Relaxed surfaces of CoNiNa2O4 (Imma)

Miller indices refer to the conventional cell with roughly a = 5.8 Å, b = 5.9 Å, c = 8.6 Å. A slab's termination, or an adsorbate's site, needn't be the most stable one. Unless it was free, the lattice is the bulk crystal's, which may come from another functional.

A (110) slab (6 Co, 12 Na, 6 Ni and 24 O atoms, net moment 6 μB), relaxed in r2SCAN:
48
Lattice="5.9902 0 0 -0.167 5.9878 0 0 0 25.5728" pbc="T T F"
Na 2.809 5.964 7.283
O 4.403 1.775 7.374
O 4.373 4.158 7.429
Na 5.777 5.952 7.355
Ni 5.86 2.96 7.595
O 1.382 1.696 7.682
Co 2.921 2.957 7.652
O 1.374 4.213 7.662
O 2.725 2.888 9.51
O 2.676 0.013 9.644
Co 1.419 1.475 9.634
Na 4.435 1.457 9.601
O 0.181 2.973 9.593
Ni 1.34 4.492 9.612
Na 4.341 4.496 9.656
O 0.128 0.051 9.786
O 1.42 1.308 11.545
O 1.341 4.751 11.568
Na 2.918 2.974 11.747
Ni 2.828 5.98 11.712
Co 5.807 5.985 11.721
O 4.475 1.211 11.828
Na 5.896 2.979 11.772
O 4.395 4.649 11.921
O 3.116 5.973 13.745
O 5.667 5.957 13.652
Na 1.477 1.492 13.826
Na 1.388 4.503 13.801
Ni 4.46 1.498 13.861
Co 4.371 4.508 13.852
O 3.1 3.037 14.028
O 5.647 3.019 14.005
O 4.322 4.362 15.787
Na 5.986 0.027 15.917
O 4.43 1.816 15.929
Co 2.933 3.033 15.939
Na 3.036 0.018 15.972
Ni -0.084 3.028 15.96
O 1.402 4.228 15.98
O 1.558 1.688 16.063
Co 1.494 1.49 17.92
O 0.196 3.001 17.911
O 2.712 3.063 17.891
Ni 1.406 4.539 17.978
O 0.334 0.005 18.144
O 2.717 0.042 18.199
Na 4.403 4.539 18.218
Na 4.475 1.518 18.29

A (001) slab (6 Co, 12 Na, 6 Ni and 24 O atoms, net moment 6 μB), relaxed in r2SCAN with the first 16 atoms held:
48
Lattice="5.9037 0 0 0 5.9084 0 0 0 25.8356" pbc="T T F"
O 0.215 2.954 11.704
O 2.737 2.954 11.704
Ni 1.476 1.477 11.93
Na 4.428 1.477 11.93
Ni 1.476 4.431 11.93
Na 4.428 4.431 11.93
O 0.215 0 12.156
O 2.737 0 12.156
O 1.476 1.256 14.023
O 1.476 4.652 14.023
Co 0 0 14.077
Co 2.952 0 14.077
O 4.428 1.256 14.131
Na 0 2.954 14.077
Na 2.952 2.954 14.077
O 4.428 4.652 14.131
O 3.24 0 7.534
O 5.616 0 7.534
Na 1.476 1.462 7.451
Na 1.476 4.446 7.451
Ni 4.428 1.455 7.753
O 3.179 2.954 7.849
O 5.676 2.954 7.849
Ni 4.428 4.453 7.753
O 4.428 1.709 9.749
O 4.428 4.199 9.749
Na 0.026 0 9.801
Na 2.926 0 9.801
O 1.476 1.708 9.802
Co 0.011 2.954 9.785
Co 2.941 2.954 9.785
O 1.476 4.2 9.802
O 3.162 0 15.998
O 5.693 0 15.998
Ni 4.428 1.457 16.218
Ni 4.428 4.451 16.218
Na 1.476 1.441 16.253
Na 1.476 4.467 16.253
O 3.171 2.954 16.397
O 5.684 2.954 16.397
O 4.428 1.71 18.337
Co 0.006 2.954 18.256
Co 2.946 2.954 18.256
O 4.428 4.199 18.337
O 1.476 1.752 18.461
O 1.476 4.156 18.461
Na 0.007 0 18.654
Na 2.945 0 18.654
